Relaxed point defects in CuZnGaSe3 (Cm)

Each is one defect in a periodic cell, named by the atoms that it adds and removes. Nearby atoms may have rearranged, and its site needn't be the most stable one. Unless it was free, the lattice is the bulk crystal's, which may come from another functional.

One Se vacancy (Cu8Ga8Se23Zn8, charge +2), relaxed in r2SCAN:
47
Lattice="2.4064 7.9428 -5.0892 2.4064 -7.9428 -5.0892 -10.7479 0 -5.0842" pbc="T T T"
Se -4.852 -0.005 -13.095
Ga -5.446 -2.034 -11.79
Ga -5.445 2.021 -11.79
Se -7.764 -5.96 -11.385
Se -7.776 1.975 -11.363
Cu -8.322 -3.978 -10.205
Cu -8.339 -0.005 -10.166
Cu -8.317 3.974 -10.203
Cu -1.918 -2.444 -9.852
Cu -1.914 2.446 -9.85
Se -4.186 -1.979 -9.737
Se 2.442 0.002 -9.654
Se -4.181 1.967 -9.741
Zn -4.796 -3.971 -8.455
Zn -4.79 3.964 -8.467
Zn 1.857 -2.051 -8.414
Zn -4.755 -0.004 -8.413
Zn 1.863 2.053 -8.409
Se -7.216 -3.987 -8.063
Se -7.211 3.974 -8.063
Se -0.61 5.935 -8.086
Se -0.583 -1.983 -8.008
Se -7.194 -0.005 -8.05
Se -0.579 1.983 -8.003
Ga -1.221 -3.966 -6.669
Ga -7.835 -2.001 -6.749
Ga -1.269 -0.001 -6.684
Ga -7.831 1.991 -6.746
Ga -1.224 3.963 -6.662
Se -3.58 -4.002 -6.351
Se -3.586 4.006 -6.355
Se 2.971 -1.98 -6.284
Se -3.607 0 -6.291
Se 2.979 5.957 -6.308
Cu -4.155 2.016 -5.154
Cu -4.147 -2.015 -5.148
Se 0.068 -3.974 -4.661
Se -6.529 -2.013 -4.69
Se 0.041 0.002 -4.669
Se -6.53 2.012 -4.682
Se 0.07 3.975 -4.657
Zn -7.511 -0.003 -3.895
Zn -0.519 -1.988 -3.379
Zn -0.511 1.989 -3.371
Se -3.014 2.005 -3.002
Ga -2.991 0.001 -1.709
Cu 0.003 -0.003 -0.013

One Se vacancy (Cu8Ga8Se23Zn8, charge -2), loosely relaxed in r2SCAN:
47
Lattice="2.4064 7.9428 -5.0892 2.4064 -7.9428 -5.0892 -10.7479 0 -5.0842" pbc="T T T"
Zn -3.279 0.01 -13.114
Ga -5.001 -1.743 -12.166
Ga -4.984 1.748 -12.143
Ga 1.014 -0.004 -11.836
Se -7.492 -1.922 -11.477
Se -7.475 1.918 -11.474
Se -7.754 -5.889 -11.354
Se -1.312 0.008 -11.396
Se -7.758 5.886 -11.352
Cu -8.267 -0.002 -10.266
Cu -8.249 -3.819 -10.196
Cu -8.249 3.806 -10.199
Cu -1.75 -1.982 -10.137
Cu -1.728 1.99 -10.123
Se -4.12 -1.988 -9.759
Se 2.347 -0.005 -9.795
Se -4.103 1.993 -9.751
Se -4.273 -6.101 -9.608
Se -4.281 6.104 -9.612
Zn -4.738 -3.957 -8.5
Zn -4.7 0 -8.479
Zn -4.742 3.96 -8.498
Zn 1.936 -2 -8.372
Zn 1.945 1.987 -8.367
Se -0.646 -5.944 -8.032
Se -7.157 -3.838 -8.037
Se -0.56 -1.989 -8.014
Se -7.193 -0.005 -8.032
Se -0.554 1.983 -8.004
Se -7.157 3.827 -8.036
Se -0.652 5.939 -8.039
Ga -1.28 -3.948 -6.665
Ga -7.775 -1.958 -6.661
Ga -1.247 -0.006 -6.68
Ga -7.769 1.951 -6.659
Ga -1.28 3.946 -6.665
Se -3.632 -3.946 -6.279
Se -3.606 0.002 -6.275
Se -3.631 3.952 -6.28
Cu -4.31 -1.968 -5.056
Cu -4.294 1.97 -5.053
Se 0.077 -3.954 -4.659
Se 0.082 3.948 -4.662
Se 0.084 -0.002 -4.645
Zn -0.573 -1.99 -3.322
Zn -0.569 1.985 -3.322
Cu -0.267 0 -0.508

One Se vacancy (Cu8Ga8Se23Zn8, charge +1, atomic moments summing to 0.6 μB), relaxed in r2SCAN:
47
Lattice="2.4064 7.9428 -5.0892 2.4064 -7.9428 -5.0892 -10.7479 0 -5.0842" pbc="T T T"
Se -4.837 -0.005 -13.101
Ga -5.43 -2.031 -11.788
Ga -5.43 2.019 -11.785
Ga 0.974 0 -11.735
Se -7.756 -5.954 -11.395
Se -7.761 -1.993 -11.375
Se -7.76 1.987 -11.372
Se -7.76 5.954 -11.392
Cu -8.328 -0.006 -10.189
Cu -1.858 -2.393 -9.893
Cu -1.848 2.399 -9.89
Se 2.466 0.001 -9.765
Se -4.149 -1.97 -9.744
Se -4.14 1.964 -9.746
Zn -4.762 -3.972 -8.46
Zn 1.911 -1.967 -8.458
Zn 1.912 1.967 -8.455
Zn -4.75 3.968 -8.465
Zn -4.743 0 -8.405
Se -7.193 -3.986 -8.066
Se -7.191 -0.005 -8.055
Se -7.183 3.975 -8.067
Se -0.61 -5.963 -8.046
Se -0.55 -1.971 -8.012
Se -0.549 1.973 -8.001
Se -0.614 5.958 -8.041
Ga -1.186 -3.997 -6.717
Ga -7.832 -2.003 -6.745
Ga -1.247 -0.002 -6.685
Ga -7.826 1.995 -6.745
Ga -1.19 3.995 -6.707
Se -3.557 -3.987 -6.362
Se -3.562 3.99 -6.358
Se -3.591 0 -6.285
Cu 2.405 -3.982 -5.112
Cu -4.095 -2.024 -5.097
Cu -10.719 0.001 -5.111
Cu -4.1 2.021 -5.099
Cu 2.412 3.975 -5.11
Se 0.045 -3.967 -4.651
Se -6.504 -2.01 -4.699
Se 0.053 -0.005 -4.661
Se -6.504 2.008 -4.692
Se 0.049 3.966 -4.647
Zn -7.455 -0.003 -3.843
Zn -0.576 -1.976 -3.358
Zn -0.569 1.969 -3.362

One Zn vacancy (Cu8Ga8Se24Zn7, charge -2), relaxed in r2SCAN:
47
Lattice="2.4064 7.9428 -5.0892 2.4064 -7.9428 -5.0892 -10.7479 0 -5.0842" pbc="T T T"
Cu -5.855 0.002 -15.186
Se -4.662 0 -13.106
Ga -5.401 -1.91 -11.832
Ga -5.4 1.911 -11.832
Ga 1.063 0.001 -11.734
Se -1.24 0.004 -11.531
Se -7.733 -5.969 -11.392
Se -7.762 -1.995 -11.381
Se -7.761 2.002 -11.381
Se -7.734 5.974 -11.395
Cu -8.326 -3.996 -10.173
Cu -1.736 -1.909 -10.23
Cu -8.324 0.002 -10.177
Cu -1.737 1.917 -10.236
Cu -8.324 4 -10.172
Se -4.135 -1.991 -9.752
Se 2.484 0.003 -9.751
Se -4.133 1.998 -9.753
Zn -4.701 -4.049 -8.519
Zn -4.737 0.004 -8.457
Zn -4.702 4.057 -8.524
Zn 1.843 -1.964 -8.437
Zn 1.842 1.967 -8.435
Se -0.623 -1.982 -8.057
Se -0.624 1.985 -8.058
Se -0.621 -5.961 -8.037
Se -7.179 -3.994 -8.04
Se -7.186 -0.001 -8.033
Se -7.181 3.995 -8.038
Se -0.624 5.963 -8.036
Ga -1.27 -3.977 -6.712
Ga -1.272 0.002 -6.714
Ga -1.271 3.979 -6.711
Ga -7.75 -2.02 -6.642
Ga -7.75 2.02 -6.642
Se -3.612 -3.964 -6.311
Se -3.607 0.006 -6.293
Se -3.615 3.974 -6.314
Cu -4.25 -1.999 -5.087
Cu -4.244 2.006 -5.084
Se 0.028 -3.972 -4.658
Se 0.026 0.002 -4.664
Se 0.03 3.975 -4.658
Se -6.585 -1.857 -4.603
Se -6.581 1.871 -4.605
Zn -0.578 -1.987 -3.326
Zn -0.575 1.99 -3.325

One Zn vacancy (Cu8Ga8Se24Zn7, charge -1, atomic moments summing to 0.8 μB), loosely relaxed in r2SCAN:
47
Lattice="2.4064 7.9428 -5.0892 2.4064 -7.9428 -5.0892 -10.7479 0 -5.0842" pbc="T T T"
Cu -5.86 -0.003 -15.195
Se -4.665 -0.007 -13.109
Ga -5.407 -1.918 -11.84
Ga -5.404 1.907 -11.839
Ga 1.086 0.005 -11.74
Se -1.237 -0.001 -11.546
Se -7.731 -5.972 -11.388
Se -7.763 -1.995 -11.378
Se -7.761 2.002 -11.383
Se -7.736 5.97 -11.391
Cu -8.326 -3.997 -10.177
Cu -1.745 -1.909 -10.224
Cu -8.327 0.006 -10.18
Cu -1.727 1.905 -10.241
Cu -8.324 3.996 -10.172
Se -4.142 -1.995 -9.752
Se -4.134 1.993 -9.757
Se 2.482 0.002 -9.747
Zn -4.714 -4.045 -8.512
Zn -4.744 0.001 -8.46
Zn -4.716 4.04 -8.523
Zn 1.846 -1.965 -8.432
Zn 1.847 1.971 -8.438
Se -0.622 1.996 -8.053
Se -0.627 -5.952 -8.034
Se -7.184 -3.996 -8.041
Se -0.624 -1.969 -8.046
Se -7.189 -0.009 -8.037
Se -7.184 3.981 -8.034
Se -0.626 5.968 -8.038
Ga -1.262 -3.97 -6.704
Ga -1.252 0.017 -6.701
Ga -1.251 3.989 -6.703
Ga -7.754 -2.022 -6.649
Ga -7.751 2 -6.65
Se -3.612 -3.969 -6.31
Se -3.599 0.016 -6.298
Se -3.607 3.991 -6.317
Cu -4.259 -1.991 -5.1
Cu -4.26 2.021 -5.096
Se 0.033 -3.967 -4.657
Se 0.032 0.006 -4.652
Se -6.588 -1.873 -4.603
Se -6.582 1.873 -4.598
Se 0.033 3.976 -4.649
Zn -0.575 -1.985 -3.326
Zn -0.574 1.99 -3.322

One Ga vacancy (Cu8Ga7Se24Zn8, charge -3), relaxed in r2SCAN:
47
Lattice="2.4064 7.9428 -5.0892 2.4064 -7.9428 -5.0892 -10.7479 0 -5.0842" pbc="T T T"
Zn -2.288 -0.007 -13.321
Se -4.799 -0.002 -13.131
Ga -5.437 -1.965 -11.773
Ga -5.438 1.964 -11.775
Se -1.003 -0.001 -11.398
Cu -1.743 -1.893 -10.222
Cu -1.752 1.888 -10.226
Cu 4.699 0.002 -10.138
Se 2.344 -0.002 -9.888
Se -4.136 -2 -9.736
Se -4.138 1.999 -9.737
Zn 1.886 -1.862 -8.521
Zn 1.883 1.853 -8.516
Zn -4.694 -4.016 -8.423
Zn -4.712 -0.001 -8.422
Zn -4.701 4.015 -8.425
Se -0.627 -6.001 -7.997
Se -7.18 -3.994 -8.031
Se -0.61 -1.984 -8.048
Se -7.185 -0.001 -8.036
Se -0.609 1.977 -8.046
Se -7.184 3.991 -8.031
Se -0.628 5.999 -7.995
Ga -1.196 -4.047 -6.79
Ga -1.201 4.042 -6.792
Ga -7.844 -1.996 -6.68
Ga -1.228 -0.003 -6.73
Ga -7.842 1.994 -6.677
Se 2.966 -5.983 -6.328
Se -3.565 -3.986 -6.298
Se 2.963 -2 -6.298
Se -3.584 -0.003 -6.286
Se 2.963 2.003 -6.297
Se -3.571 3.983 -6.3
Se 2.965 5.99 -6.326
Cu 2.409 -4.006 -5.097
Cu 2.391 0 -5.095
Cu 2.408 4.008 -5.099
Cu -4.1 -2.019 -5.038
Cu -4.1 2.014 -5.037
Se 0.034 -3.997 -4.67
Se -6.535 -1.95 -4.661
Se -6.533 1.947 -4.658
Se 0.033 3.992 -4.676
Se 0.011 -0.001 -4.649
Zn -0.695 -2.047 -3.388
Zn -0.693 2.042 -3.39

One Ga vacancy (Cu8Ga7Se24Zn8, charge -2, atomic moments summing to 0.8 μB), loosely relaxed in r2SCAN:
47
Lattice="2.4064 7.9428 -5.0892 2.4064 -7.9428 -5.0892 -10.7479 0 -5.0842" pbc="T T T"
Zn -2.274 -0.014 -13.395
Se -4.782 -0.001 -13.143
Ga -5.432 -1.972 -11.795
Ga -5.433 1.966 -11.795
Se -7.772 1.997 -11.376
Se -1.104 0.026 -11.349
Cu -1.751 -1.927 -10.259
Cu 4.711 0.012 -10.152
Cu -1.755 1.97 -10.202
Se 2.354 -0.003 -9.875
Se -4.13 -1.996 -9.748
Se -4.135 1.977 -9.744
Zn 1.899 -1.873 -8.515
Zn 1.911 1.866 -8.513
Zn -4.713 -4.016 -8.437
Zn -4.727 -0.012 -8.413
Zn -4.706 3.993 -8.421
Se -0.596 -1.979 -8.052
Se -0.636 -6.006 -7.981
Se -7.184 -3.98 -8.031
Se -7.192 -0.001 -8.034
Se -0.586 1.98 -8.027
Se -7.179 3.978 -8.039
Se -0.652 6.009 -7.976
Ga -1.173 -4.036 -6.789
Ga -1.189 4.044 -6.772
Ga -7.856 -1.99 -6.683
Ga -1.227 -0.007 -6.721
Ga -7.849 1.992 -6.684
Se 2.961 -5.969 -6.323
Se -3.555 -3.966 -6.322
Se 2.975 -1.999 -6.298
Se -3.585 -0.01 -6.287
Se -3.564 3.957 -6.301
Se 2.955 5.986 -6.32
Cu 2.398 -3.996 -5.093
Cu 2.394 -0.006 -5.094
Cu 2.406 3.999 -5.1
Cu -4.095 -2.025 -5.026
Cu -4.095 1.996 -5.024
Se 0.027 -3.978 -4.663
Se -6.531 -1.975 -4.663
Se -6.528 1.951 -4.665
Se 0.034 3.979 -4.665
Se 0.014 -0.005 -4.648
Zn -0.705 -2.027 -3.377
Zn -0.694 2.025 -3.386

One interstitial Se atom (Cu8Ga8Se25Zn8, charge -2), loosely relaxed in r2SCAN:
49
Lattice="2.4064 7.9428 -5.0892 2.4064 -7.9428 -5.0892 -10.7479 0 -5.0842" pbc="T T T"
Zn -2.686 -0.201 -13.242
Se -5.154 -0.457 -12.939
Ga -5.267 2.164 -11.962
Ga 1.098 0.013 -11.806
Ga -5.619 -2.309 -11.676
Se -7.659 1.995 -11.424
Se -7.709 -5.943 -11.333
Se -1.22 -0.023 -11.295
Cu -8.277 0.017 -10.241
Cu -1.792 1.998 -10.154
Cu -1.817 -2.024 -10.141
Cu -8.413 -4.042 -9.991
Cu 4.702 0.086 -10.046
Se -4.192 -2.094 -9.712
Se 2.333 0.029 -9.728
Se -4.166 1.989 -9.745
Zn -4.392 -4.228 -8.558
Se -5.969 -5.984 -8.502
Zn -4.788 -0.035 -8.485
Zn -4.777 3.993 -8.492
Zn 1.882 -2.011 -8.443
Zn 1.821 1.993 -8.37
Se -0.584 -2.056 -8.058
Se -7.232 0.09 -8.054
Se -7.237 3.888 -8.092
Se -0.562 -5.955 -8.042
Se -0.611 1.994 -8.036
Se -7.424 -3.475 -7.873
Ga -1.258 -3.988 -6.665
Ga -1.166 -0.043 -6.747
Ga -1.162 4.033 -6.747
Ga -8.049 -1.699 -6.584
Ga -7.677 2.002 -6.616
Se -3.487 -0.094 -6.394
Se -3.48 4.079 -6.396
Se -3.593 -3.967 -6.273
Se 2.789 -2.108 -6.217
Se 2.77 6.079 -6.231
Cu -3.576 1.998 -5.327
Cu 2.436 3.961 -5.171
Cu -4.251 -1.967 -5.097
Se -5.907 2 -5.061
Se 0.085 0.029 -4.686
Se 0.066 3.96 -4.675
Se -0.032 -3.985 -4.605
Se -6.626 -1.863 -4.598
Zn -0.538 -1.934 -3.367
Zn -0.491 1.986 -3.287
Se -3.007 -1.917 -3.008

One interstitial Se atom (Cu8Ga8Se25Zn8, charge -1, atomic moments summing to 0.7 μB), loosely relaxed in r2SCAN:
49
Lattice="2.4064 7.9428 -5.0892 2.4064 -7.9428 -5.0892 -10.7479 0 -5.0842" pbc="T T T"
Zn -2.561 -0.343 -13.159
Se -5.063 -0.402 -13.002
Ga -5.2 1.982 -12.012
Ga 1.139 -0.022 -11.758
Ga -5.587 -2.256 -11.671
Se -7.616 1.98 -11.435
Se -7.723 -5.947 -11.346
Se -1.168 -0.079 -11.213
Cu -8.294 0.027 -10.253
Cu -1.8 -2.092 -10.102
Cu 4.749 0.04 -10.115
Cu -1.768 1.96 -10.129
Se -4.138 2.006 -9.78
Se -4.183 -1.997 -9.697
Se 2.392 -0.002 -9.704
Se -5.619 -6.087 -8.605
Zn -4.778 0.04 -8.501
Zn -4.781 3.982 -8.5
Zn 1.853 -2.03 -8.441
Zn 1.836 1.96 -8.359
Zn -4.857 -3.809 -8.223
Se -7.259 3.974 -8.199
Se -7.227 0.056 -8.071
Se -0.597 -5.979 -8.011
Se -0.608 -2.05 -8.012
Se -0.602 1.97 -8.017
Se -7.363 -3.61 -7.928
Ga -7.76 2.045 -6.787
Ga -1.267 -3.997 -6.665
Ga -1.223 -0.03 -6.718
Ga -1.193 3.994 -6.734
Ga -7.973 -1.766 -6.608
Se -3.564 -0.074 -6.369
Se -3.527 4 -6.374
Se 2.842 6.048 -6.298
Se -3.586 -3.968 -6.179
Se 2.823 -2.079 -6.234
Cu 2.403 3.953 -5.252
Cu -3.8 1.928 -5.19
Se -6.081 2.481 -5.187
Cu 2.337 -4.031 -4.979
Cu -4.188 -1.96 -5.045
Se 0.068 0.033 -4.685
Se 0.053 3.948 -4.674
Se -0.025 -4.01 -4.61
Se -6.569 -1.902 -4.622
Zn -0.539 -1.946 -3.407
Zn -0.531 1.984 -3.296
Se -2.995 -1.946 -2.956

One interstitial Zn atom (Cu8Ga8Se24Zn9, charge +1, atomic moments summing to 0.7 μB), relaxed in r2SCAN:
49
Lattice="2.4064 7.9428 -5.0892 2.4064 -7.9428 -5.0892 -10.7479 0 -5.0842" pbc="T T T"
Se -4.801 0.002 -13.123
Ga -5.423 -2.006 -11.822
Ga -5.42 1.981 -11.786
Ga 1.255 -0.101 -11.704
Se -7.761 1.985 -11.368
Se -7.754 5.982 -11.395
Se -1.163 -0.157 -11.334
Cu -8.297 -3.994 -10.187
Cu -1.715 1.977 -10.243
Cu -1.79 -2.162 -10.09
Se -4.14 -1.975 -9.762
Se -4.098 1.983 -9.77
Se 2.49 -0.007 -9.676
Zn -4.799 -3.906 -8.459
Zn -4.744 0.013 -8.46
Zn -4.803 7.872 -8.469
Zn 1.863 -2.021 -8.441
Zn 1.844 1.985 -8.403
Zn -4.742 3.944 -8.448
Se -7.188 -0.078 -8.149
Se -0.611 1.984 -8.065
Se -7.184 4.024 -8.119
Se -7.206 -3.985 -8.033
Se -0.592 -1.971 -8.031
Se -0.584 5.939 -8.026
Se -0.564 -5.959 -7.944
Zn -3.143 -5.95 -7.537
Ga -7.865 1.963 -6.876
Ga -7.824 -1.975 -6.736
Ga -1.27 0.023 -6.714
Ga -1.265 3.944 -6.711
Ga -1.162 -3.87 -6.612
Se 2.948 -5.965 -6.334
Se 2.988 -2.021 -6.318
Se -3.615 0.066 -6.309
Se -3.607 3.907 -6.298
Se -3.578 -3.808 -6.224
Cu 2.392 -0.033 -5.165
Cu -10.715 0.006 -5.096
Cu 2.42 3.994 -5.142
Cu -4.196 -1.795 -4.988
Cu -4.221 1.979 -4.951
Se -6.549 -2.008 -4.671
Se 0.032 -0.009 -4.696
Se -6.645 1.985 -4.706
Se 0.047 3.976 -4.7
Se 0.092 -3.971 -4.594
Zn -0.46 1.987 -3.412
Zn -0.532 -1.966 -3.348

Se in place of one Cu atom (Cu7Ga8Se25Zn8, charge +1), loosely relaxed in r2SCAN:
48
Lattice="2.4064 7.9428 -5.0892 2.4064 -7.9428 -5.0892 -10.7479 0 -5.0842" pbc="T T T"
Zn -2.311 0.008 -13.523
Se -4.702 0.005 -12.819
Ga -5.442 -2.019 -11.683
Ga 1.107 -0.012 -11.695
Ga -5.442 2.03 -11.684
Se -1.233 -0.001 -11.365
Cu -1.787 -1.974 -10.15
Cu -1.784 1.967 -10.146
Se -4.144 -2.018 -9.673
Se 2.355 -0.021 -9.684
Se -4.143 2.022 -9.675
Zn -4.699 -4.014 -8.401
Zn 1.759 -1.977 -8.43
Zn -4.724 0.003 -8.431
Zn 1.765 1.943 -8.438
Zn -4.688 4.025 -8.408
Se -7.187 0.006 -8.079
Se -7.142 4.053 -8.055
Se -0.672 -5.992 -8.019
Se -7.154 -4.031 -8.045
Se -0.666 -2.006 -8.018
Se -0.659 1.99 -8.022
Se -0.675 5.975 -8.026
Ga -7.705 -2.003 -6.753
Ga -7.697 2.03 -6.771
Ga -1.29 -3.995 -6.71
Ga -1.288 -0.005 -6.721
Ga -1.286 3.98 -6.716
Se 3.047 -5.72 -6.527
Se -3.618 -3.993 -6.252
Se 2.943 -2.006 -6.282
Se -3.619 0.006 -6.282
Se 2.941 2.019 -6.287
Se -3.614 3.99 -6.255
Se -9.981 0.038 -5.45
Cu 2.38 -3.958 -5.05
Cu -4.165 -1.984 -5.1
Cu 2.403 0.007 -5.123
Cu -4.172 1.988 -5.086
Cu 2.378 3.975 -5.062
Se -0.002 -4.019 -4.668
Se -6.536 -1.961 -4.664
Se 0.021 -0.012 -4.681
Se -6.546 1.981 -4.669
Se 0.001 4 -4.672
Zn -0.71 -2.007 -3.506
Zn -0.714 1.984 -3.522
Se 0.637 -2.18 -1.416

Se in place of one Ga atom (Cu8Ga7Se25Zn8, charge +1), loosely relaxed in r2SCAN:
48
Lattice="2.4064 7.9428 -5.0892 2.4064 -7.9428 -5.0892 -10.7479 0 -5.0842" pbc="T T T"
Cu -5.941 -0.003 -15.241
Se -4.779 0 -13.114
Ga -5.424 -2.003 -11.79
Ga -5.431 2.002 -11.791
Se 1.109 0.012 -11.702
Se -7.766 -5.968 -11.385
Se -7.765 -1.99 -11.362
Se -7.77 1.989 -11.351
Se -1.297 -0.002 -11.309
Cu -8.304 -3.993 -10.176
Cu -1.782 -2.015 -10.155
Cu -8.341 -0.007 -10.168
Cu -1.778 2.008 -10.153
Cu -8.296 3.996 -10.17
Se -4.147 -1.977 -9.742
Se -4.148 1.98 -9.747
Se 2.489 0.005 -9.578
Zn -4.748 -3.978 -8.454
Zn -4.742 3.978 -8.461
Zn 1.829 -2.059 -8.395
Zn -4.746 0.003 -8.429
Zn 1.831 2.062 -8.389
Se -0.557 -5.736 -8.197
Se -0.562 5.737 -8.193
Se -7.191 -3.963 -8.034
Se -0.614 -1.945 -8.037
Se -7.193 -0.001 -8.045
Se -0.611 1.942 -8.035
Se -7.181 3.963 -8.032
Ga -1.234 -3.925 -6.72
Ga -7.833 -1.973 -6.711
Ga -1.26 0 -6.677
Ga -7.828 1.972 -6.709
Ga -1.229 3.925 -6.721
Se -3.585 -4.002 -6.328
Se -3.609 0 -6.295
Se -3.583 4 -6.333
Se 2.976 5.97 -6.306
Cu -4.161 -2.026 -5.127
Cu -4.158 2.024 -5.135
Se 0.066 -3.983 -4.689
Se -6.536 -1.988 -4.673
Se 0.039 0 -4.653
Se -6.534 1.99 -4.666
Se 0.069 3.982 -4.688
Zn -0.53 -2.004 -3.374
Zn -7.153 -0.001 -3.408
Zn -0.517 2.003 -3.372

Cu in place of one Se atom (Cu9Ga8Se23Zn8, charge +3), loosely relaxed in r2SCAN:
48
Lattice="2.4064 7.9428 -5.0892 2.4064 -7.9428 -5.0892 -10.7479 0 -5.0842" pbc="T T T"
Se -4.799 -0.002 -13.085
Ga -5.488 -2.105 -11.816
Ga -5.489 2.1 -11.812
Se -7.73 -5.937 -11.391
Se -7.733 5.939 -11.39
Cu -3.674 0.006 -10.903
Cu -8.301 -3.961 -10.221
Cu -8.333 -0.001 -10.17
Cu -8.294 3.963 -10.213
Cu -1.928 -2.336 -9.912
Cu -1.931 2.332 -9.912
Se -4.214 -2.027 -9.717
Se -4.22 2.031 -9.711
Se 2.478 0.002 -9.636
Zn -4.773 -4.111 -8.352
Zn 1.841 -2.059 -8.44
Zn 1.842 2.061 -8.439
Zn -4.762 4.123 -8.356
Zn -4.778 -0.001 -8.341
Se -7.186 -3.96 -8.088
Se -7.198 -0.002 -8.057
Se -7.177 3.954 -8.085
Se -0.588 -1.98 -8.027
Se -0.588 1.979 -8.025
Ga -1.172 -3.977 -6.679
Ga -7.809 -1.99 -6.745
Ga -1.22 -0.001 -6.688
Ga -7.805 1.985 -6.741
Ga -1.172 3.974 -6.674
Se -3.532 -4.023 -6.313
Se 2.954 -1.966 -6.304
Se -3.559 -0.001 -6.286
Se 2.952 1.97 -6.302
Se -3.533 4.02 -6.31
Cu -4.102 2.008 -5.152
Cu -4.09 -2.015 -5.149
Se 0.102 -3.974 -4.663
Se -6.467 -2.001 -4.706
Se 0.064 -0.001 -4.66
Se -6.471 2.009 -4.697
Se 0.104 3.978 -4.661
Zn -7.425 0 -3.877
Zn -0.487 -1.998 -3.381
Zn -0.483 1.997 -3.381
Se -2.975 -2.004 -2.998
Se -2.974 2 -3
Ga -2.912 0.001 -1.703
Cu -0.026 0 -0.129

Cu in place of one Se atom (Cu9Ga8Se23Zn8, charge -1), relaxed in r2SCAN:
48
Lattice="2.4064 7.9428 -5.0892 2.4064 -7.9428 -5.0892 -10.7479 0 -5.0842" pbc="T T T"
Cu -4.925 -0.003 -13.404
Zn -2.457 -0.002 -13.439
Ga -5.239 -1.909 -12.124
Ga -5.231 1.903 -12.12
Ga 1.116 0.001 -11.782
Se -7.644 -1.966 -11.395
Se -7.638 1.975 -11.399
Se -7.751 -5.886 -11.32
Se -1.223 0.008 -11.34
Se -7.76 5.902 -11.32
Cu -8.314 0.004 -10.216
Cu -8.307 -3.868 -10.128
Cu -1.776 -1.995 -10.143
Cu -1.776 2.004 -10.132
Cu -8.315 3.877 -10.136
Se -4.149 -1.987 -9.833
Se -4.147 1.973 -9.829
Se -4.163 -5.978 -9.665
Se 2.391 -0.001 -9.712
Se -4.166 5.973 -9.668
Zn -4.738 -3.89 -8.463
Zn -4.7 -0.01 -8.528
Zn -4.741 3.879 -8.466
Zn 1.864 -2.006 -8.345
Zn 1.865 2.009 -8.349
Se -0.618 -5.949 -8.007
Se -7.16 -3.797 -8.016
Se -0.609 -1.982 -8.009
Se -7.189 -0.006 -8.022
Se -0.611 1.983 -8.007
Se -7.161 3.791 -8.02
Se -0.625 5.949 -8.008
Ga -1.272 -3.951 -6.657
Ga -7.798 -1.928 -6.663
Ga -1.269 -0.001 -6.664
Ga -7.789 1.921 -6.663
Ga -1.272 3.951 -6.656
Se -3.62 -3.958 -6.281
Se -3.628 0.001 -6.308
Se -3.62 3.963 -6.282
Cu -4.192 -1.975 -5.06
Cu -4.186 1.975 -5.058
Se 0.048 -3.964 -4.632
Se 0.053 0.002 -4.628
Se 0.048 3.969 -4.63
Zn -0.564 -1.987 -3.313
Zn -0.555 1.989 -3.31
Cu -0.197 0.011 -0.372

Cu in place of one Se atom (Cu9Ga8Se23Zn8, charge -3), loosely relaxed in r2SCAN:
48
Lattice="2.4064 7.9428 -5.0892 2.4064 -7.9428 -5.0892 -10.7479 0 -5.0842" pbc="T T T"
Cu -5.895 -0.034 -14.896
Zn -2.732 0.002 -13.391
Ga -5.379 1.401 -12.945
Ga -5.349 -1.396 -12.843
Ga 1.173 -0.009 -11.742
Se -7.566 -1.947 -11.458
Se -7.553 1.945 -11.461
Se -1.164 0 -11.401
Se -7.77 -6.007 -11.339
Cu -3.978 0.096 -11.335
Se -7.768 6.012 -11.335
Cu -8.278 -0.005 -10.269
Cu -8.187 -3.904 -10.206
Cu -1.847 1.925 -10.151
Cu -8.219 3.892 -10.233
Cu -1.839 -1.931 -10.139
Se -4.223 -5.999 -9.664
Se -4.183 -1.935 -9.74
Se 2.416 -0.008 -9.711
Se -4.179 1.942 -9.706
Se -4.227 6.012 -9.668
Zn -4.763 -3.893 -8.44
Zn -4.688 -0.007 -8.365
Zn -4.799 3.921 -8.449
Zn 1.85 -1.992 -8.328
Zn 1.848 1.979 -8.32
Se -0.605 -5.94 -8.002
Se -7.173 -3.941 -8.008
Se -0.625 -1.99 -7.994
Se -7.198 0.007 -8.017
Se -0.632 1.975 -8
Se -7.202 3.95 -8.033
Se -0.595 5.928 -8.001
Ga -7.807 -1.995 -6.721
Ga -7.808 2.008 -6.714
Ga -1.268 -3.965 -6.627
Ga -1.254 -0.007 -6.642
Ga -1.28 3.951 -6.639
Se -3.635 3.993 -6.257
Se -3.624 -3.986 -6.24
Se -3.594 -0.001 -6.175
Cu -4.235 -2.006 -5.01
Cu -4.235 2.011 -5.03
Se 0.099 -3.981 -4.639
Se 0.085 -0.004 -4.633
Se 0.081 3.967 -4.645
Zn -0.522 -2.006 -3.318
Zn -0.531 1.993 -3.313

Cu in place of one Se atom (Cu9Ga8Se23Zn8, charge -2, atomic moments summing to 0.6 μB), relaxed in r2SCAN:
48
Lattice="2.4064 7.9428 -5.0892 2.4064 -7.9428 -5.0892 -10.7479 0 -5.0842" pbc="T T T"
Cu -4.866 0.005 -13.455
Zn -2.508 -0.023 -13.481
Ga -5.355 -1.799 -12.129
Ga -5.375 1.792 -12.116
Ga 1.128 0.003 -11.749
Se -1.208 0.007 -11.378
Se -7.711 -5.894 -11.319
Se -7.738 -2.011 -11.337
Se -7.752 2.025 -11.328
Se -7.714 5.908 -11.325
Cu -1.8 -1.979 -10.164
Cu -8.323 -0.002 -10.2
Cu -1.794 1.987 -10.155
Cu -8.323 -3.923 -10.075
Cu -8.342 3.943 -10.077
Se -4.179 -1.973 -9.843
Se -4.174 1.965 -9.843
Se -4.085 -5.956 -9.691
Se 2.43 0.002 -9.69
Se -4.078 5.938 -9.703
Zn -4.742 -3.908 -8.496
Zn -4.699 -0.004 -8.527
Zn -4.752 3.897 -8.499
Zn 1.845 -1.983 -8.321
Zn 1.847 1.991 -8.321
Se -0.584 -5.956 -8.01
Se -7.16 -3.876 -7.988
Se -0.63 -1.979 -8.022
Se -7.18 -0.004 -8.02
Se -0.632 1.984 -8.021
Se -7.167 3.865 -7.99
Se -0.592 5.956 -8.003
Ga -1.256 -3.967 -6.669
Ga -7.735 -1.962 -6.672
Ga -1.268 0.001 -6.673
Ga -7.732 1.953 -6.665
Ga -1.268 3.966 -6.665
Se -3.599 -3.977 -6.305
Se -3.615 0.003 -6.307
Se -3.611 3.981 -6.304
Cu -4.128 -1.995 -5.077
Cu -4.14 1.995 -5.077
Se 0.027 -3.984 -4.616
Se 0.04 0.001 -4.627
Se 0.02 3.995 -4.613
Zn -0.536 -1.989 -3.299
Zn -0.526 1.992 -3.296
Cu -0.166 0.006 -0.379
